Relaxed structures: CuSn with Co on 2 of 10 Cu sites and In on 2 of 10 Sn sites

The cell and atoms relaxed within their starting symmetry. The learned potential PET-MAD chose the sites of any additives.

The crystal (Co2Cu8In2Sn8), relaxed in r2SCAN:
{"group": "P-1", "cell": {"a": 6.502, "b": 7.021, "c": 8.679, "alpha": 66.35, "beta": 89.69, "gamma": 89.92}, "sites": [["Co", "2i", 0.0975, 0.2991, 0.4], ["Cu", "1a", 0, 0, 0], ["Cu", "1e", 0.5, 0.5, 0], ["Cu", "2i", 0.2081, 0.6069, 0.8001], ["Cu", "2i", 0.2955, 0.895, 0.2027], ["Cu", "2i", 0.4085, 0.1997, 0.5979], ["In", "2i", 0.3508, 0.2133, 0.9006], ["Sn", "2i", 0.0511, 0.9889, 0.6883], ["Sn", "2i", 0.1431, 0.6044, 0.1094], ["Sn", "2i", 0.2352, 0.5764, 0.5025], ["Sn", "2i", 0.433, 0.1883, 0.2985]]}
